Relaxed structures from a DFT study of interstitial H near the interface of amorphous Hf0.5Zr0.5O2 on amorphous SiO2

They can include metastable forms and reference structures, such as a clean host or a free molecule. Learned potentials proposed many of the starting structures, and made any amorphous part.

A periodic cell (HHf20O150Si35Zr20, charge +1), relaxed in r2SCAN:
226
Lattice="11 0 0 0 11 0 0 0 24.4819" pbc="T T T"
O 7.066 3.685 0.098
Hf 8.026 7.349 0.139
Si 8.031 2.367 0.197
Zr 3.272 10.729 0.267
O 0.775 8.63 0.464
O 1.201 3.287 0.568
O 7.064 1.235 0.921
Hf 4.322 7.574 0.947
O 9.342 2.792 1.091
Zr 10.621 4.671 1.163
O 1.547 0.238 1.326
O 6.244 7.988 1.258
Hf 10.789 10.226 1.252
O 8.703 5.79 1.399
O 9.057 8.696 1.422
Zr 7.314 10.093 1.509
O 3.969 0.842 1.895
O 3.388 9.229 1.931
O 9.133 0.162 2.013
Zr 2.245 2.131 2.09
O 4.218 3.304 2.449
O 0.594 5.959 2.366
O 3.407 6.686 2.514
Hf 5.695 1.913 2.681
O 5.864 10.8 2.928
O 7.416 2.954 2.954
O 0.247 9.089 2.985
O 0.29 1.697 3.059
Hf 9.321 1.925 3.128
Hf 7.844 4.937 3.081
O 9.81 4.165 3.238
Hf 1.684 7.638 3.325
O 1.798 3.673 3.435
O 7.615 9.194 3.358
O 5.906 5.436 3.521
Zr 9.387 8.27 3.499
Zr 3.868 4.953 3.627
Zr 3.703 10.46 3.554
O 2.604 1.073 3.986
O 8.288 6.623 4.176
O 8.275 0.623 4.407
Zr 0.348 5.044 4.417
O 5.44 1.704 4.649
O 10.936 7.138 4.592
O 2.745 8.79 4.585
O 2.195 6.028 4.687
Zr 6.712 10.184 4.884
Hf 1.168 2.061 5.037
O 10.028 2.415 5.239
O 7.577 4.399 5.338
O 4.71 10.219 5.252
O 3.934 3.927 5.386
O 6.186 8.24 5.443
O 9.311 9.034 5.442
Zr 6.549 6.272 5.495
O 0.358 0.226 5.678
O 4.521 6.338 5.659
O 1.298 3.93 5.886
Zr 9.29 0.387 6.138
O 10.144 5.314 6.147
Hf 4.189 8.406 6.211
Hf 4.526 2.225 6.346
Zr 9.87 7.327 6.476
Zr 8.94 3.674 6.567
O 2.511 1.693 6.65
Hf 2.806 5.226 6.653
O 7.376 10.654 6.758
O 7.941 6.67 7.067
O 8.452 1.837 7.245
Zr 0.988 10.087 7.18
O 0.574 8.057 7.29
O 2.937 9.816 7.287
O 4.959 0.612 7.556
O 6.012 2.912 7.63
O 3.184 7.079 7.555
O 9.95 10.343 7.818
O 3.488 3.752 8.008
O 5.145 8.763 7.972
O 0.061 2.984 8.139
O 1.288 5.516 8.093
Zr 6.848 0.963 8.289
O 5.68 5.766 8.411
O 8.782 4.245 8.537
Zr 1.894 2.273 8.557
O 1.129 0.365 8.737
Hf 7.721 6.032 9.016
Hf 1.749 7.367 9.014
Hf 4.039 10.434 8.969
Zr 10.807 4.644 9.244
O 9.726 6.582 9.159
Hf 5.189 3.929 9.266
Hf 4.867 7.448 9.438
O 3.46 1.381 9.598
O 6.075 10.466 9.645
O 8.485 1.084 9.749
O 3.175 8.701 9.686
O 0.441 8.879 9.783
Zr 10.242 10.751 9.799
O 6.919 7.629 9.9
O 3.401 6.151 10.086
O 6.025 2.188 10.159
O 6.937 4.578 10.289
O 1.433 3.571 10.386
O 0.876 6.175 10.582
Hf 8.042 2.879 10.66
O 9.062 9.329 10.788
O 9.867 3.724 10.968
O 4.044 3.776 11.031
Zr 10.319 7.622 10.964
O 10.982 0.961 11.132
Zr 7.048 9.418 11.059
O 5.084 8.388 11.403
Hf 4.253 1.759 11.481
Hf 2.514 5.088 11.507
O 3.95 10.708 11.455
O 8.834 6.592 11.949
Hf 0.304 2.668 11.963
Si 4.163 9.369 12.325
O 7.12 10.955 12.288
O 2.447 2.009 12.449
O 7.955 2.419 12.55
O 0.317 7.763 12.647
O 5.461 1.897 13.088
O 1.019 4.403 13.091
O 3.515 5.85 13.123
O 7.208 8.204 13.109
O 2.875 8.716 13.073
Si 6.973 1.286 13.183
Si 8.312 7.007 13.393
O 5.138 9.732 13.611
O 0.363 1.933 13.845
Si 1.899 1.492 13.92
H 5.123 3.916 13.941
O 2.068 10.922 14.082
O 7.633 5.796 14.242
Si 0.014 7.593 14.208
Si 6.147 8.685 14.286
O 9.661 4.195 14.375
O 9.401 7.709 14.374
Si 2.25 9.383 14.433
Si 4.27 6.106 14.48
Si 0.259 4.606 14.55
O 5.364 7.287 14.591
O 7.383 0.943 14.711
O 5.033 4.508 14.72
O 0.457 6.183 14.837
O 0.857 8.755 14.941
O 2.84 2.222 15.007
Si 8.404 4.762 15.236
O 7.042 9.395 15.431
O 3.293 9.224 15.66
O 7.227 3.762 15.836
O 0.72 3.896 15.927
O 3.477 6.19 15.881
Si 7.661 10.868 15.868
Si 5.658 3.804 16.199
O 9.223 10.931 16.317
Si 3.364 1.969 16.511
O 4.948 2.389 16.451
O 9.082 5.47 16.506
O 3.031 0.475 16.974
O 0.307 1.453 16.952
Si 3.337 9.905 17.123
O 6.886 0.29 17.215
Si 0.888 2.963 17.232
O 5.109 4.816 17.317
Si 4.199 6.186 17.347
Si 10.006 0.666 17.544
O 2.497 2.914 17.497
O 5.288 7.346 17.584
O 4.793 9.862 17.728
Si 8.914 5.725 18.086
O 2.391 9.054 18.11
O 9.148 1.818 18.33
O 7.593 6.553 18.321
Si 6.162 10.38 18.316
O 3.08 6.439 18.476
O 0.151 3.491 18.578
O 10.182 6.554 18.608
Si 6.425 7.521 18.737
O 6.983 9.036 18.697
O 10.361 10.572 18.685
O 8.692 4.334 18.863
Si 9.679 3.106 19.172
Si 2.593 7.85 19.182
O 5.933 0.258 19.633
O 1.198 7.574 19.864
Si 10.649 7.223 19.996
O 5.892 7.081 20.2
Si 9.88 10.205 20.196
O 3.644 8.338 20.325
O 9.855 8.597 20.329
O 8.404 10.772 20.52
Si 6.998 0.506 20.812
O 9.664 2.866 20.784
O 7.194 2.093 20.928
O 10.425 6.155 21.198
Si 4.722 7.527 21.235
O 10.915 10.898 21.238
Si 8.356 2.85 21.753
O 3.941 6.255 21.853
O 7.809 4.32 22.13
O 6.336 10.96 22.168
O 5.41 8.486 22.361
O 1.043 7.485 22.644
Si 0.428 0.304 22.71
O 0.988 1.844 22.718
O 5.205 4.194 22.819
Si 10.66 6.577 22.752
O 2.599 4.086 22.899
Si 3.88 5.113 23.023
O 1.727 10.248 23.034
Si 6.12 9.718 23.146
O 8.566 2.049 23.164
Si 6.694 4.616 23.281
O 9.428 7.448 23.268
Si 1.955 2.79 23.64
Si 1.612 8.632 23.593
O 6.76 6.158 23.67
O 10.816 5.346 23.8
O 7.497 9.327 23.915
O 10.417 10.97 23.896
O 3.189 8.567 23.972
O 3.066 1.781 24.267
O 3.927 5.887 24.437
O 5.235 10.235 24.418

A periodic cell (HHf20O150Si35Zr20, charge -1), relaxed in r2SCAN:
226
Lattice="11 0 0 0 11 0 0 0 24.4819" pbc="T T T"
O 7.046 3.731 0.075
Si 7.983 2.393 0.193
Hf 8.037 7.375 0.158
Zr 3.334 10.789 0.213
O 1.245 3.27 0.565
O 0.758 8.77 0.569
O 7 1.272 0.882
Hf 4.33 7.615 0.915
O 9.292 2.803 1.095
Zr 10.606 4.617 1.156
O 6.252 8.002 1.241
O 1.678 0.245 1.286
O 9.028 8.748 1.406
Hf 10.811 10.453 1.439
O 8.703 5.851 1.478
Zr 7.248 10.11 1.482
O 3.983 0.902 1.9
O 3.461 9.267 1.921
O 8.972 0.165 2.037
Zr 2.199 2.095 2.125
O 0.629 5.88 2.299
O 4.139 3.371 2.53
O 3.418 6.714 2.466
O 0.138 1.36 2.805
Hf 5.635 1.968 2.759
O 5.873 10.844 2.947
O 7.368 2.996 2.979
O 0.214 9.136 3.018
Hf 9.256 1.904 3.146
O 9.786 4.119 3.23
Hf 7.872 4.978 3.174
Hf 1.655 7.632 3.263
O 7.54 9.138 3.337
Zr 9.34 8.269 3.424
O 1.476 3.434 3.476
Zr 3.721 10.467 3.536
O 5.958 5.505 3.596
Zr 3.977 5.076 3.692
O 2.526 1.022 4.002
O 8.348 6.629 4.302
Zr 0.348 4.991 4.375
O 8.225 0.632 4.456
O 10.943 7.12 4.461
O 2.184 5.989 4.596
O 2.708 8.758 4.551
O 5.293 1.704 4.679
Zr 6.726 10.124 4.897
Hf 1.178 2.027 5.148
O 10.042 2.343 5.2
O 4.736 10.113 5.195
O 3.783 3.852 5.311
O 7.595 4.388 5.395
O 9.325 9.079 5.356
O 6.204 8.157 5.516
O 0.319 0.173 5.599
O 4.487 6.257 5.598
Zr 6.551 6.204 5.715
O 1.236 3.938 5.898
O 10.124 5.29 6.049
Zr 9.268 0.339 6.176
Hf 4.202 8.328 6.189
Zr 9.89 7.304 6.301
Hf 4.394 2.236 6.437
Zr 8.991 3.604 6.579
Hf 2.739 5.153 6.657
O 2.367 1.665 6.795
O 7.384 10.627 6.766
Zr 1.046 9.927 6.953
O 8.067 6.845 7.063
O 2.981 9.742 7.099
O 0.584 7.953 7.218
O 8.525 1.783 7.388
O 4.939 0.566 7.499
O 5.975 2.909 7.545
O 3.164 7.021 7.519
O 10.123 10.247 7.764
O 3.547 3.795 7.927
O 5.112 8.803 7.989
O 0.013 2.929 8.092
O 1.224 5.447 8.114
O 5.827 5.842 8.074
Zr 6.785 0.966 8.331
O 8.783 4.384 8.379
O 1.447 10.915 8.728
Zr 1.571 1.946 8.902
Hf 3.832 10.418 8.87
Hf 7.812 6.135 8.956
Hf 1.753 7.241 9.033
Hf 5.218 4.057 9.124
Zr 10.745 4.579 9.278
O 9.765 6.49 9.371
Hf 4.897 7.45 9.442
O 3.476 1.406 9.551
O 8.263 10.973 9.557
O 7.002 7.786 9.727
O 3.179 8.602 9.655
Zr 10.321 10.398 9.745
O 0.483 8.657 9.817
O 5.731 10.809 9.828
O 6.314 2.433 10.022
O 3.568 5.959 10.01
O 6.768 4.959 10.273
O 0.057 1.154 10.487
O 1.237 3.435 10.454
O 1.013 6.048 10.649
Zr 7.236 9.599 10.713
O 4.154 3.637 10.894
O 9.502 3.838 10.915
O 9.256 9.095 10.944
Zr 10.411 7.429 11.198
Hf 4.523 1.586 11.302
O 5.189 8.421 11.295
Hf 7.541 3.448 11.428
Hf 2.579 4.846 11.475
O 3.821 10.652 11.523
Hf 10.771 2.54 11.94
O 9.118 6.381 12.326
Si 4.272 9.325 12.3
O 8.77 1.92 12.437
O 7.541 10.562 12.4
O 6.244 1.856 12.519
O 2.963 1.986 12.498
O 0.509 7.863 12.748
O 0.813 4.129 13.005
Si 7.543 1.002 13.058
O 7.077 4.426 13.051
O 3.343 5.786 13.062
O 7.328 7.927 13.241
O 3.091 8.581 13.153
O 0.517 1.529 13.462
H 6.199 4.372 13.468
O 5.315 9.706 13.517
Si 2.098 1.388 13.732
Si 8.479 6.875 13.732
O 2.326 10.834 14.049
Si 6.208 8.562 14.226
O 9.546 4.17 14.335
Si 0.179 7.592 14.293
Si 4.169 6.053 14.415
Si 0.156 4.521 14.47
O 5.289 7.24 14.487
O 9.59 7.811 14.539
Si 2.485 9.312 14.483
O 7.577 0.855 14.663
O 4.912 4.609 14.675
O 0.512 6.071 14.726
O 2.671 2.213 14.998
Si 8.337 4.982 15.139
O 1.131 8.644 15.07
O 7.036 9.302 15.428
O 3.516 9.276 15.741
O 0.578 3.753 15.828
O 7.114 4.068 15.816
O 3.335 6.333 15.797
Si 7.628 10.769 15.858
Si 5.509 4.001 16.071
O 4.878 2.53 16.365
Si 3.325 2.045 16.453
O 9.145 5.446 16.503
O 9.13 10.801 16.486
O 3.102 0.542 16.965
O 0.227 1.379 16.987
O 6.674 0.272 17.06
Si 0.799 2.91 17.176
Si 4.085 6.302 17.244
Si 3.344 9.978 17.184
O 4.933 4.91 17.296
O 2.4 2.931 17.457
O 5.216 7.443 17.472
Si 9.942 0.618 17.629
Si 8.844 5.728 18.048
O 2.268 9.162 18.078
O 4.656 9.895 18.066
O 7.496 6.552 18.205
Si 6.123 10.425 18.305
O 9.063 1.789 18.37
O 2.998 6.577 18.409
O 0.056 3.487 18.506
Si 6.363 7.574 18.613
O 6.986 9.078 18.598
O 10.056 6.586 18.668
O 10.343 10.584 18.81
O 8.611 4.35 18.865
Si 9.603 3.12 19.145
Si 2.498 7.953 19.143
O 6.035 0.37 19.585
O 1.109 7.657 19.84
Si 10.583 7.246 20.029
O 5.814 7.184 20.091
O 3.534 8.401 20.322
Si 9.847 10.208 20.308
O 9.782 8.601 20.432
O 8.384 10.792 20.637
Si 6.992 0.564 20.844
O 9.644 2.901 20.765
O 7.172 2.149 20.981
O 10.466 6.164 21.234
Si 4.66 7.584 21.16
O 10.865 10.897 21.36
Si 8.361 2.904 21.763
O 3.924 6.283 21.78
O 7.83 4.382 22.131
O 6.249 10.989 22.151
O 5.366 8.511 22.311
O 0.987 1.894 22.718
Si 0.411 0.361 22.799
O 5.213 4.253 22.769
Si 10.675 6.582 22.789
O 1.035 7.52 22.753
O 2.604 4.126 22.878
Si 3.881 5.164 22.97
Si 6.118 9.712 23.107
O 1.705 10.3 23.079
O 8.568 2.096 23.167
Si 6.693 4.669 23.265
O 9.435 7.443 23.289
Si 1.996 2.812 23.62
O 6.758 6.205 23.667
Si 1.567 8.704 23.689
O 10.8 5.322 23.806
O 7.503 9.32 23.845
O 10.443 0.106 24.037
O 3.167 8.627 23.986
O 3.14 1.789 24.148
O 3.928 5.946 24.374
O 5.284 10.203 24.431

A periodic cell (HHf20O150Si35Zr20, charge +1), relaxed in HSE06:
226
Lattice="11 0 0 0 11 0 0 0 24.4819" pbc="T T T"
O 7.047 3.659 0.12
Hf 8.027 7.348 0.133
Si 8.034 2.357 0.206
Zr 3.266 10.71 0.288
O 0.778 8.62 0.47
O 1.192 3.275 0.581
O 7.077 1.217 0.931
Hf 4.329 7.558 0.954
O 9.336 2.796 1.106
Zr 10.622 4.671 1.154
O 6.246 7.998 1.272
Hf 10.793 10.206 1.251
O 1.549 0.217 1.371
O 8.716 5.763 1.375
O 9.047 8.683 1.438
Zr 7.325 10.073 1.522
O 3.958 0.826 1.915
O 3.406 9.221 1.945
O 9.145 0.152 2.018
Zr 2.241 2.117 2.099
O 4.215 3.288 2.45
O 0.586 5.938 2.38
O 3.408 6.659 2.519
Hf 5.695 1.889 2.644
O 5.873 10.779 2.914
O 7.416 2.927 2.964
Hf 7.844 4.91 3.038
O 0.24 9.05 2.986
O 0.294 1.709 3.084
Hf 9.318 1.91 3.133
O 9.805 4.158 3.241
Hf 1.693 7.617 3.33
O 1.812 3.676 3.427
O 7.64 9.209 3.378
O 5.899 5.413 3.509
Zr 9.39 8.262 3.515
Zr 3.854 4.916 3.624
Zr 3.702 10.452 3.557
O 2.617 1.077 4.016
O 8.268 6.614 4.104
O 8.298 0.604 4.422
Zr 0.339 5.032 4.403
O 5.442 1.659 4.608
O 10.935 7.11 4.603
O 2.754 8.78 4.577
O 2.195 6.012 4.688
Zr 6.716 10.191 4.878
Hf 1.151 2.055 5.04
O 4.715 10.206 5.235
O 9.998 2.418 5.264
O 7.573 4.415 5.331
O 3.904 3.902 5.388
Zr 6.556 6.29 5.414
O 6.189 8.248 5.437
O 9.328 8.976 5.463
O 0.335 0.232 5.674
O 4.55 6.318 5.675
O 1.269 3.93 5.868
O 10.125 5.302 6.146
Zr 9.277 0.419 6.169
Hf 4.201 8.399 6.225
Hf 4.478 2.148 6.271
Zr 9.915 7.318 6.48
Zr 8.908 3.693 6.558
Hf 2.781 5.222 6.638
O 2.461 1.678 6.679
O 7.396 10.657 6.742
O 7.938 6.669 7.041
O 8.404 1.869 7.241
Zr 1.019 10.115 7.162
O 0.586 8.097 7.289
O 2.95 9.797 7.269
O 4.948 0.572 7.533
O 5.906 2.887 7.526
O 3.2 7.051 7.564
O 10.012 10.394 7.82
O 3.409 3.759 8.028
O 5.145 8.747 7.992
O 1.256 5.536 8.074
O 0.061 2.987 8.169
Zr 6.808 0.971 8.268
O 5.696 5.669 8.534
Zr 1.874 2.252 8.6
O 8.677 4.21 8.585
O 1.227 0.318 8.775
Hf 7.755 6.076 8.961
Hf 1.747 7.357 9.023
Hf 4.033 10.437 8.985
O 9.735 6.563 9.146
Hf 5.083 3.855 9.192
Zr 10.822 4.644 9.26
Hf 4.844 7.432 9.454
O 3.561 1.474 9.584
O 8.504 0.984 9.694
O 3.168 8.697 9.664
O 6.06 10.505 9.66
O 0.445 8.849 9.813
Zr 10.271 10.693 9.805
O 6.908 7.603 9.894
O 6.184 2.294 9.994
O 3.36 6.167 10.103
O 1.439 3.563 10.391
Hf 8.146 2.769 10.583
O 7.044 4.681 10.554
O 0.858 6.157 10.588
O 9.062 9.268 10.722
O 9.888 3.751 10.944
O 4.071 3.784 11.038
Zr 10.334 7.596 11.001
Zr 7.061 9.406 11.042
O 10.93 1.01 11.065
H 6.921 5.07 11.426
O 5.075 8.418 11.359
O 3.878 10.707 11.385
Hf 4.159 1.771 11.546
Hf 2.53 5.107 11.568
Hf 0.285 2.68 11.977
O 8.842 6.615 11.986
Si 4.149 9.394 12.29
O 7.322 10.874 12.274
O 2.39 1.99 12.486
O 8.027 2.352 12.465
O 0.322 7.783 12.662
O 5.536 1.701 12.919
Si 7.065 1.214 13.124
O 0.968 4.39 13.104
O 3.442 5.914 13.138
O 7.203 8.226 13.075
O 2.89 8.754 13.076
Si 8.323 7.069 13.426
O 5.168 9.793 13.517
O 0.286 1.914 13.832
Si 1.813 1.468 13.963
O 1.963 10.899 14.057
Si 0.019 7.607 14.227
Si 6.118 8.71 14.242
O 7.647 5.868 14.259
O 9.604 4.202 14.396
O 9.413 7.803 14.372
Si 2.265 9.389 14.449
Si 4.284 6.072 14.499
O 5.308 7.353 14.512
Si 0.197 4.601 14.564
O 7.432 0.947 14.669
O 5.039 4.646 14.72
O 0.394 6.175 14.83
O 2.747 2.183 15.035
O 0.909 8.71 14.978
Si 8.351 4.792 15.261
O 7.019 9.419 15.381
O 3.32 9.337 15.665
O 7.184 3.818 15.846
Si 7.644 10.877 15.844
O 0.664 3.886 15.93
O 3.457 6.317 15.885
Si 5.569 3.925 16.078
O 9.191 10.924 16.346
O 4.909 2.471 16.375
Si 3.364 2.019 16.519
O 9.045 5.516 16.517
O 3.074 0.533 17.044
O 0.284 1.45 16.958
O 6.82 0.297 17.157
Si 0.866 2.961 17.236
Si 3.336 9.959 17.156
O 5.048 4.826 17.335
Si 4.2 6.218 17.33
O 2.466 2.947 17.495
Si 9.989 0.664 17.557
O 5.332 7.347 17.567
O 4.768 9.844 17.805
Si 8.909 5.731 18.102
O 2.369 9.099 18.117
Si 6.159 10.393 18.299
O 9.134 1.805 18.354
O 7.625 6.578 18.424
O 3.106 6.506 18.483
O 0.136 3.475 18.589
O 10.2 6.532 18.617
Si 6.431 7.548 18.734
O 7.002 9.062 18.669
O 10.362 10.575 18.697
O 8.689 4.33 18.859
Si 9.665 3.102 19.176
Si 2.589 7.89 19.182
O 5.976 0.283 19.612
O 1.194 7.594 19.861
Si 10.656 7.222 19.992
O 5.872 7.152 20.201
Si 9.892 10.198 20.203
O 9.856 8.592 20.331
O 3.604 8.366 20.367
O 8.429 10.777 20.551
Si 7.014 0.498 20.811
O 9.649 2.873 20.792
O 7.188 2.082 20.971
O 10.44 6.162 21.206
Si 4.699 7.542 21.236
O 10.937 10.875 21.251
Si 8.355 2.847 21.769
O 3.948 6.246 21.85
O 6.332 10.921 22.144
O 7.807 4.31 22.164
O 5.386 8.463 22.401
Si 0.447 0.295 22.713
O 1.009 1.832 22.727
O 1.049 7.489 22.654
O 5.203 4.186 22.834
Si 10.67 6.58 22.754
O 2.609 4.071 22.923
Si 3.882 5.112 23.019
Si 6.103 9.711 23.148
O 1.744 10.244 23.06
O 8.578 2.052 23.183
Si 6.687 4.599 23.304
O 9.433 7.44 23.276
Si 1.619 8.628 23.603
Si 1.958 2.78 23.658
O 6.757 6.132 23.716
O 10.833 5.359 23.816
O 7.475 9.324 23.934
O 10.443 10.965 23.905
O 3.186 8.566 24.007
O 3.046 1.769 24.319
O 3.927 5.888 24.432
O 5.213 10.258 24.401

A periodic cell (HHf20O150Si35Zr20, charge +1), relaxed in HSE06:
226
Lattice="11 0 0 0 11 0 0 0 24.4819" pbc="T T T"
O 7.053 3.713 0.072
Hf 8.02 7.376 0.137
Si 8.006 2.399 0.195
Zr 3.297 10.768 0.273
O 0.775 8.699 0.49
O 1.189 3.302 0.573
Hf 4.318 7.596 0.937
O 7.049 1.283 0.952
O 9.31 2.83 1.099
Zr 10.612 4.676 1.164
O 6.232 8.012 1.222
O 1.586 0.262 1.326
Hf 10.797 10.305 1.28
O 9.041 8.754 1.394
O 8.696 5.887 1.513
Zr 7.288 10.124 1.492
O 3.977 0.894 1.915
O 3.429 9.281 1.924
O 9.084 0.172 1.998
Zr 2.227 2.132 2.092
O 0.638 5.916 2.333
O 4.21 3.372 2.533
O 3.42 6.708 2.515
Hf 5.675 1.959 2.743
O 0.226 1.609 3.021
O 7.391 3.024 3.001
O 0.216 9.104 2.97
O 5.855 10.825 2.954
Hf 9.273 1.929 3.11
O 9.812 4.17 3.243
Hf 7.881 4.993 3.198
Hf 1.656 7.645 3.297
O 7.552 9.154 3.306
Zr 9.346 8.284 3.42
O 1.671 3.583 3.452
Zr 3.713 10.481 3.546
O 5.948 5.498 3.64
Zr 3.953 5.041 3.687
O 2.558 1.046 3.967
O 8.329 6.667 4.337
O 8.212 0.62 4.379
Zr 0.373 5.025 4.38
O 10.926 7.134 4.476
O 2.739 8.787 4.549
O 5.365 1.718 4.687
O 2.19 6.018 4.67
Zr 6.7 10.124 4.866
Hf 1.128 2.037 5.003
O 9.993 2.387 5.223
O 4.704 10.179 5.245
O 9.268 9.088 5.333
O 3.9 3.92 5.396
O 7.613 4.431 5.442
O 6.165 8.198 5.492
O 4.485 6.325 5.638
O 0.294 0.217 5.677
Zr 6.534 6.248 5.667
O 1.271 3.909 5.877
Zr 9.219 0.408 6.103
O 10.164 5.326 6.081
Hf 4.14 8.385 6.183
Zr 9.818 7.334 6.285
Hf 4.469 2.23 6.401
O 2.448 1.663 6.649
Zr 9.024 3.669 6.6
Hf 2.763 5.189 6.639
O 7.316 10.687 6.725
O 8.032 6.748 7.11
O 8.389 1.862 7.213
O 0.468 8.074 7.197
Zr 0.874 10.12 7.197
O 2.812 9.718 7.373
O 3.167 7.035 7.534
O 4.887 0.577 7.591
O 5.926 2.889 7.705
O 9.857 10.36 7.783
O 3.44 3.709 8.003
O 5.091 8.749 7.958
O 0.033 3.048 8.118
O 1.252 5.532 8.087
O 5.798 5.767 8.225
Zr 6.787 0.97 8.271
Zr 1.83 2.271 8.525
O 8.807 4.258 8.551
O 0.968 0.437 8.712
Hf 1.66 7.435 8.854
Hf 7.781 6.033 9.013
Hf 4.032 10.321 8.974
Hf 5.105 4.036 9.332
Zr 10.831 4.655 9.306
O 9.775 6.513 9.341
Hf 4.894 7.369 9.406
O 3.34 1.28 9.591
O 6.083 10.438 9.64
O 8.417 1.133 9.713
O 3.182 8.513 9.72
O 0.412 8.94 9.687
Zr 10.147 10.788 9.769
O 6.928 7.612 9.873
O 3.806 5.787 10.034
O 5.938 2.201 10.208
O 6.896 4.606 10.264
O 1.408 3.574 10.372
Hf 7.991 2.908 10.645
O 1.084 6.29 10.561
O 9.058 9.309 10.755
O 9.842 3.691 10.978
Zr 10.408 7.68 11.002
Zr 7.048 9.359 11.042
O 10.864 0.94 11.143
O 3.98 3.638 11.117
Hf 4.186 1.66 11.359
O 5.115 8.323 11.378
O 3.942 10.594 11.379
Hf 2.59 5.094 11.539
Hf 0.307 2.64 11.947
O 8.951 6.653 11.995
O 7.201 10.946 12.222
Si 4.19 9.296 12.304
O 2.409 1.861 12.414
O 7.843 2.455 12.541
O 0.367 7.849 12.685
O 1.021 4.357 13.06
O 3.487 5.899 13.114
O 7.268 8.23 13.087
O 2.929 8.692 13.106
Si 7.084 1.199 13.184
O 5.436 1.632 13.186
Si 8.39 7.064 13.425
O 5.205 9.736 13.527
O 0.341 1.927 13.83
Si 1.847 1.397 13.896
H 5.048 1.902 14.031
O 1.9 10.825 14.054
Si 0.06 7.586 14.238
O 7.712 5.866 14.261
Si 6.169 8.668 14.253
O 9.642 4.16 14.382
O 9.46 7.796 14.402
Si 0.24 4.553 14.519
Si 4.327 6.046 14.476
O 5.368 7.307 14.515
Si 2.289 9.341 14.464
O 7.492 0.895 14.697
O 5.075 4.613 14.705
O 0.424 6.127 14.776
O 2.865 2.067 14.947
O 0.977 8.625 15.048
Si 8.409 4.783 15.251
O 7.059 9.379 15.403
O 3.376 9.35 15.653
O 7.227 3.821 15.847
O 0.717 3.851 15.89
O 3.493 6.29 15.86
Si 7.702 10.818 15.879
Si 5.616 3.927 16.077
O 4.965 2.444 16.287
O 9.247 10.882 16.363
Si 3.411 1.986 16.471
O 9.113 5.49 16.513
O 0.34 1.423 16.946
O 3.137 0.526 17.059
O 6.866 0.262 17.173
Si 0.911 2.942 17.205
Si 3.375 9.944 17.152
O 5.054 4.792 17.332
Si 4.213 6.196 17.317
O 2.522 2.942 17.417
Si 10.049 0.644 17.563
O 5.351 7.313 17.567
O 4.805 9.809 17.8
Si 8.95 5.718 18.095
O 2.387 9.086 18.089
O 9.191 1.795 18.34
Si 6.191 10.356 18.31
O 7.635 6.53 18.394
O 3.108 6.49 18.455
O 0.195 3.454 18.568
O 10.214 6.548 18.629
Si 6.455 7.511 18.732
O 7.034 9.023 18.669
O 10.416 10.569 18.712
O 8.75 4.316 18.852
Si 9.723 3.089 19.171
Si 2.608 7.881 19.16
O 5.99 0.257 19.61
O 1.224 7.591 19.862
Si 10.683 7.229 20.006
O 5.9 7.131 20.204
Si 9.919 10.206 20.216
O 3.644 8.375 20.314
O 9.893 8.602 20.348
O 8.442 10.768 20.529
Si 7.036 0.504 20.798
O 9.687 2.864 20.787
O 7.224 2.088 20.921
O 10.464 6.177 21.223
Si 4.718 7.561 21.219
O 10.938 10.909 21.264
Si 8.373 2.856 21.747
O 3.938 6.287 21.837
O 7.817 4.323 22.107
O 6.352 10.96 22.141
O 5.389 8.508 22.37
Si 0.455 0.343 22.721
O 1.023 1.877 22.714
O 1.043 7.524 22.689
O 5.212 4.232 22.785
Si 10.663 6.616 22.772
O 2.611 4.118 22.915
Si 3.891 5.149 23.003
Si 6.117 9.739 23.132
O 1.748 10.29 23.056
O 8.559 2.071 23.172
Si 6.703 4.635 23.249
O 9.427 7.483 23.273
Si 1.609 8.683 23.62
Si 1.968 2.823 23.65
O 6.797 6.168 23.651
O 10.786 5.389 23.834
O 10.453 0.035 23.918
O 7.484 9.35 23.915
O 3.185 8.614 23.997
O 3.07 1.821 24.299
O 3.949 5.921 24.415
O 5.246 10.293 24.399
